Relaxed structures from a DFT study of these cases:
- an N dangling bond (backed by two Si) with S in place of the N near the interface of Si4O5N2 on Si(001)
- an N dangling bond (backed by two Si) near the interface of Si4O5N2 on Si(001)

They can include metastable forms and reference structures, such as a clean host or a free molecule. Learned potentials proposed many of the starting structures, and made any amorphous part.

A periodic cell (H5N21O54SSi154), relaxed in r2SCAN:
235
Lattice="11.5491 0 0 0 11.5491 0 -0.5436 -0.5228 28.8671" pbc="T T T"
O 10.925 7.307 0.14
O 0.408 11.338 0.298
O 3.319 11.318 0.337
Si 10.312 11.406 0.495
Si 9.338 3.837 0.597
O 5.152 6.003 0.597
Si 4.961 11.241 0.639
Si 2.236 3.526 0.662
Si 4.578 7.517 0.652
Si 5.265 3.256 0.868
Si 9.488 7.443 0.997
Si 2.282 7.569 1.03
Si 1.856 11.336 1.124
Si 9.577 1.774 1.82
O 5.572 8.059 1.825
Si 5.491 5.231 2.049
Si 1.812 5.501 2.024
Si 9.562 9.571 1.96
Si 5.517 1.428 2.166
Si 1.844 1.808 2.24
Si 9.394 5.519 2.239
Si 5.546 9.646 2.288
Si 1.827 9.409 2.384
Si 7.608 1.704 3.283
Si 11.363 1.845 3.421
Si 11.421 5.547 3.432
Si 7.405 5.606 3.425
Si 7.627 9.642 3.393
Si 3.662 5.548 3.512
Si 11.346 9.445 3.516
Si 3.708 1.713 3.635
Si 3.699 9.553 3.741
Si 7.507 3.644 4.738
Si 7.507 7.606 4.713
Si 7.597 -0.082 4.83
Si 11.364 7.488 4.814
Si 11.37 11.435 4.789
Si 3.706 3.675 4.92
Si 11.384 3.693 4.864
Si 3.705 7.502 4.878
Si 3.649 11.435 5.053
Si 9.416 7.525 6.14
Si 1.751 3.675 6.239
Si 5.651 3.666 6.218
Si 9.421 3.694 6.168
Si 1.741 7.527 6.189
Si 5.646 7.55 6.189
Si 5.665 11.419 6.224
Si 9.487 11.431 6.202
Si 1.674 11.426 6.256
Si 9.421 5.623 7.544
Si 1.71 9.468 7.538
Si 9.45 9.469 7.516
Si 1.726 1.774 7.613
Si 5.629 1.76 7.594
Si 9.457 1.786 7.573
Si 1.746 5.622 7.58
Si 5.651 5.62 7.554
Si 5.619 9.476 7.555
Si 3.68 1.751 8.92
Si 7.538 1.756 8.944
Si 3.698 5.63 8.916
Si 11.355 5.628 8.928
Si 3.649 9.493 8.872
Si 7.54 9.486 8.91
Si 11.36 9.48 8.908
Si 11.366 1.776 8.959
Si 7.534 5.627 8.951
Si -0.178 -0.163 10.312
Si 3.655 -0.169 10.282
Si 7.522 -0.162 10.319
Si -0.178 3.693 10.295
Si 3.681 3.675 10.26
Si 7.519 3.678 10.275
Si -0.176 7.584 10.275
Si 3.657 7.595 10.254
Si 7.529 7.581 10.28
Si 9.432 3.644 11.617
Si 1.766 3.658 11.635
Si 5.593 3.685 11.627
Si 9.458 7.608 11.629
Si 5.579 7.662 11.607
Si 1.759 -0.169 11.686
Si 5.56 -0.159 11.657
Si 9.452 -0.154 11.682
Si 1.744 7.561 11.655
Si 9.471 5.614 12.839
Si 5.53 5.697 12.842
Si 5.554 1.758 13.013
Si 1.746 5.588 12.959
Si 1.736 1.757 13.06
Si 9.434 1.761 13.056
Si 1.794 9.466 13.078
Si 5.606 9.528 13.106
Si 9.44 9.497 13.074
Si 7.506 5.778 14.039
Si -0.225 5.441 14.246
Si 3.685 5.676 14.3
Si -0.195 1.712 14.443
Si 7.468 1.725 14.379
Si 3.665 1.814 14.435
Si -0.162 9.426 14.398
Si 3.703 9.466 14.522
Si 7.544 9.634 14.511
Si 7.309 3.86 15.278
Si -0.142 7.368 15.522
Si 7.509 7.558 15.581
Si 3.6 3.813 15.738
Si -0.2 -0.233 15.813
Si 3.723 -0.097 15.817
Si -0.28 3.619 15.835
Si 3.714 7.478 15.86
Si 7.606 -0.009 16.061
Si 9.045 3.866 16.74
Si 5.607 4.452 16.796
Si 9.464 7.1 16.765
Si 5.755 6.807 16.933
Si 1.667 6.886 16.921
Si 1.734 0.175 17.025
H 1.717 1.674 17.031
Si 1.691 4.375 17.055
Si 5.563 -0.035 17.317
N 9.247 5.442 17.389
Si 9.663 -0.034 17.482
O 8.285 2.771 17.779
O 1.351 7.869 18.208
O 5.343 10.118 18.217
O 6.024 3.963 18.345
N 5.63 1.352 18.433
N 9.739 7.641 18.41
O 10.218 1.125 18.539
O 1.986 3.691 18.526
O 6.235 7.003 18.495
O 9.451 10.241 18.468
Si 6.883 2.606 18.608
Si 9.653 6.01 18.927
Si 1.823 -0.049 19.361
O 11.088 5.438 19.418
Si 9.362 8.941 19.426
N 3.538 -0.098 19.621
O 3.388 8.673 19.562
Si 4.403 9.944 19.557
Si 1.778 8.383 19.675
Si 4.517 1.328 19.797
N 1.024 1.49 19.947
Si 7.091 7.073 19.871
Si 10.847 1.329 20.042
Si 1.901 3.042 20.016
N 7.773 8.666 20.017
O 7.389 2.32 20.11
N 8.421 5.915 20.091
N 1.159 9.997 20.053
N 3.462 2.534 20.572
O 1.315 7.104 20.648
O 7.535 -0.301 20.813
Si 0.403 5.704 20.775
O 10.346 9.037 20.769
O 5.386 9.706 20.819
O 10.582 0.003 20.92
O 10.128 2.507 20.903
O 1.276 4.3 20.918
H 6.1 6.847 20.924
Si 6.991 9.745 21.074
Si 7.028 1.188 21.238
Si -0.123 10.203 21.187
N 5.347 1.167 21.347
Si 8.956 5.645 21.692
N 10.678 5.913 21.958
H 2.875 0.551 22.105
Si 3.863 1.632 22.082
O 8.595 4.16 22.218
Si 9.232 2.678 22.269
O 7.977 1.655 22.459
O 8.061 6.687 22.55
O 7.292 9.269 22.608
O 0.534 10.394 22.674
Si 7.208 7.814 23.319
O 5.623 7.421 23.38
O 10.14 2.467 23.579
Si 10.919 6.21 23.636
O 3.967 2.061 23.653
S 1.196 5.201 24.029
O 10.797 7.791 24.009
Si 1.004 10.92 24.166
H 7.067 4.393 24.322
O 2.506 -0.026 24.395
O 3.224 8.089 24.364
O 9.669 5.561 24.451
O 0.038 0.574 24.631
Si 4.702 7.498 24.708
Si 3.578 1.084 24.933
Si 10.466 1.685 24.949
N 7.833 7.748 24.917
N 0.879 9.504 25.125
N 7.121 4.947 25.165
Si 8.39 6.088 25.311
Si 10.904 8.769 25.312
O 4.61 6.008 25.39
O 9.783 9.923 25.416
O 4.898 0.308 25.47
O 9.189 0.926 25.598
Si 2.202 8.539 25.561
N 5.378 8.608 25.837
O 10.962 2.783 26.014
Si 7.06 8.827 26.039
N 7.266 10.549 26.025
O 3.02 2.035 26.124
Si 1.448 5.572 26.106
Si 5.752 5.131 26.18
Si 8.895 11.018 26.238
O 1.822 7.129 26.276
Si 5.937 -0.08 26.673
O 2.583 4.579 26.669
O 10.874 7.9 26.67
O 2.972 9.428 26.657
N 5.149 3.652 26.828
N 8.877 6.139 26.936
N 0.024 5.256 27.01
Si 3.46 3.286 27.091
Si 4.457 9.104 27.184
O 6.528 1.278 27.335
Si -0.361 3.611 27.37
O 6.305 6.03 27.426
Si 10.464 6.51 27.405
O 7.473 8.374 27.551
O 9.237 11.003 27.828
Si 7.642 6.788 27.949
N 5.118 10.53 27.901
Si 6.138 2.741 27.954
O 0.801 2.836 28.172
O 4.351 7.879 28.216
O 9.978 3.615 28.411
O 7.507 3.437 28.456
H 1.211 7.298 28.548
N 3.252 2.911 28.784

A periodic cell (H5N21O54SSi154), relaxed in HSE06:
235
Lattice="11.5491 0 0 0 11.5491 0 -0.5436 -0.5228 28.8671" pbc="T T T"
O 10.932 7.299 0.133
O 0.406 11.344 0.324
O 3.316 11.317 0.356
Si 10.313 11.409 0.519
Si 9.342 3.827 0.598
O 5.158 6.016 0.619
Si 4.956 11.242 0.646
Si 2.237 3.536 0.672
Si 4.582 7.526 0.677
Si 5.25 3.268 0.874
Si 9.5 7.442 0.99
Si 2.287 7.569 1.056
Si 1.856 11.34 1.141
Si 9.584 1.776 1.839
O 5.572 8.067 1.851
Si 1.82 5.502 2.047
Si 9.57 9.568 1.971
Si 5.49 5.238 2.063
Si 5.514 1.436 2.168
Si 9.403 5.519 2.235
Si 1.851 1.815 2.25
Si 5.546 9.654 2.303
Si 1.828 9.413 2.401
Si 7.609 1.707 3.287
Si 11.371 1.851 3.433
Si 11.422 5.549 3.44
Si 7.414 5.605 3.429
Si 7.632 9.644 3.399
Si 3.667 5.554 3.529
Si 11.348 9.447 3.53
Si 3.714 1.718 3.645
Si 3.701 9.56 3.754
Si 7.511 3.645 4.743
Si 7.512 7.607 4.716
Si 7.601 -0.078 4.833
Si 11.367 7.489 4.823
Si 11.374 11.44 4.796
Si 3.712 3.679 4.93
Si 11.388 3.698 4.874
Si 3.708 7.509 4.889
Si 3.653 11.443 5.064
Si 9.418 7.527 6.145
Si 9.491 -0.113 6.206
Si 1.756 3.68 6.246
Si 5.658 3.669 6.224
Si 9.423 3.697 6.173
Si 1.744 7.53 6.196
Si 5.652 7.554 6.193
Si 5.67 11.422 6.228
Si 1.677 11.43 6.262
Si 9.424 5.626 7.547
Si 1.714 9.472 7.541
Si 9.454 9.473 7.517
Si 1.729 1.778 7.617
Si 5.635 1.763 7.598
Si 9.46 1.789 7.576
Si 1.75 5.626 7.585
Si 5.655 5.625 7.558
Si 5.625 9.48 7.558
Si 3.685 1.753 8.921
Si 7.543 1.758 8.946
Si 3.703 5.634 8.918
Si 11.358 5.632 8.93
Si 3.653 9.497 8.872
Si 7.545 9.49 8.912
Si 11.363 9.486 8.908
Si 11.369 1.78 8.961
Si 7.538 5.631 8.953
Si -0.174 -0.159 10.312
Si 3.659 -0.166 10.282
Si 7.527 -0.159 10.32
Si -0.174 3.697 10.294
Si 3.686 3.678 10.258
Si 7.523 3.682 10.274
Si -0.172 7.589 10.273
Si 3.661 7.6 10.253
Si 7.534 7.585 10.28
Si 9.437 3.648 11.614
Si 1.771 3.663 11.631
Si 5.599 3.686 11.623
Si 9.463 7.614 11.627
Si 5.583 7.668 11.604
Si 1.762 -0.165 11.685
Si 5.564 -0.157 11.656
Si 9.457 -0.15 11.681
Si 1.747 7.566 11.652
Si 9.479 5.62 12.832
Si 5.534 5.7 12.831
Si 5.559 1.761 13.009
Si 1.751 5.594 12.954
Si 1.741 1.763 13.055
Si 9.439 1.767 13.051
Si 1.797 9.47 13.075
Si 5.611 9.531 13.104
Si 9.443 9.502 13.073
Si 7.51 5.783 14.024
Si -0.219 5.448 14.239
Si 3.693 5.678 14.289
Si -0.191 1.721 14.436
Si 7.473 1.729 14.372
Si 3.669 1.818 14.427
Si -0.159 9.431 14.396
Si 3.707 9.467 14.517
Si 7.547 9.639 14.508
Si 7.316 3.867 15.265
Si -0.137 7.372 15.519
Si 7.515 7.556 15.565
Si 3.605 3.818 15.726
Si -0.198 -0.223 15.804
Si 3.722 -0.092 15.807
Si -0.276 3.629 15.825
Si 3.726 7.475 15.847
Si 7.605 -0.001 16.055
Si 9.047 3.873 16.732
Si 5.613 4.456 16.779
Si 9.465 7.095 16.755
Si 5.766 6.808 16.923
Si 1.68 6.885 16.906
Si 1.735 0.197 17.01
H 1.718 1.696 16.998
Si 1.697 4.378 17.043
Si 5.557 -0.024 17.311
N 9.254 5.444 17.388
Si 9.664 -0.025 17.474
O 8.279 2.771 17.757
O 1.381 7.862 18.199
O 5.339 10.134 18.21
O 6.023 3.962 18.324
N 5.623 1.362 18.421
N 9.727 7.649 18.396
O 9.45 10.245 18.446
O 10.218 1.124 18.538
O 1.986 3.701 18.515
O 6.252 7.011 18.48
Si 6.88 2.609 18.59
Si 9.652 6.023 18.925
Si 1.826 -0.035 19.346
O 11.085 5.461 19.421
Si 9.364 8.953 19.412
N 3.538 -0.083 19.61
O 3.398 8.687 19.563
Si 4.405 9.961 19.552
Si 1.791 8.389 19.663
Si 4.515 1.342 19.787
N 1.026 1.5 19.931
Si 7.099 7.09 19.861
Si 10.852 1.329 20.038
Si 1.9 3.054 20.005
N 7.778 8.683 20.012
N 1.169 10.005 20.032
O 7.388 2.319 20.089
N 8.425 5.934 20.091
N 3.457 2.542 20.565
O 1.321 7.118 20.64
O 10.36 9.046 20.742
O 7.534 -0.292 20.83
Si 0.405 5.722 20.771
O 5.39 9.724 20.81
O 10.603 0.002 20.913
O 10.132 2.494 20.912
O 1.275 4.316 20.903
H 6.102 6.869 20.911
Si 6.991 9.754 21.073
Si 7.023 1.202 21.227
Si -0.106 10.203 21.171
N 5.344 1.185 21.331
Si 8.961 5.659 21.69
N 10.682 5.938 21.955
H 2.877 0.552 22.094
Si 3.861 1.637 22.07
O 8.618 4.169 22.206
Si 9.232 2.681 22.269
O 7.961 1.68 22.449
O 8.052 6.687 22.549
O 7.283 9.265 22.602
O 0.551 10.383 22.659
Si 7.198 7.815 23.317
O 5.616 7.426 23.384
O 3.971 2.055 23.644
O 10.12 2.454 23.589
Si 10.913 6.227 23.634
S 1.183 5.212 24.02
O 10.79 7.802 24.018
Si 1.007 10.912 24.152
H 7.067 4.392 24.332
O 2.5 -0.016 24.386
O 9.661 5.577 24.441
O 3.228 8.083 24.374
O 0.026 0.555 24.607
Si 4.705 7.498 24.717
Si 3.582 1.082 24.925
N 7.821 7.753 24.914
Si 10.467 1.669 24.951
N 0.885 9.5 25.119
N 7.125 4.952 25.17
Si 8.386 6.099 25.305
Si 10.909 8.77 25.324
O 4.623 6.012 25.398
O 4.894 0.295 25.465
O 9.784 9.913 25.456
O 9.201 0.914 25.622
Si 2.203 8.529 25.566
N 5.375 8.609 25.848
O 10.987 2.758 26.013
Si 7.055 8.829 26.043
N 7.265 10.551 26.041
O 3.041 2.034 26.121
Si 1.441 5.563 26.097
Si 5.761 5.135 26.189
O 1.821 7.116 26.273
Si 8.895 11.013 26.266
O 2.575 4.566 26.645
Si 5.925 -0.082 26.676
O 10.895 7.889 26.67
O 2.967 9.409 26.669
N 5.15 3.661 26.837
N 8.882 6.151 26.927
N 0.019 5.242 27.001
Si 3.462 3.289 27.088
Si 4.453 9.101 27.197
O 6.5 1.28 27.337
Si -0.365 3.598 27.366
O 6.318 6.026 27.436
Si 10.47 6.504 27.401
O 7.474 8.373 27.55
Si 7.652 6.792 27.944
N 5.106 10.53 27.906
O 9.23 11.004 27.857
Si 6.125 2.74 27.964
O 0.787 2.844 28.198
O 4.355 7.89 28.245
O 9.955 3.592 28.381
O 7.493 3.415 28.487
H 1.219 7.28 28.57
N 3.246 2.927 28.782
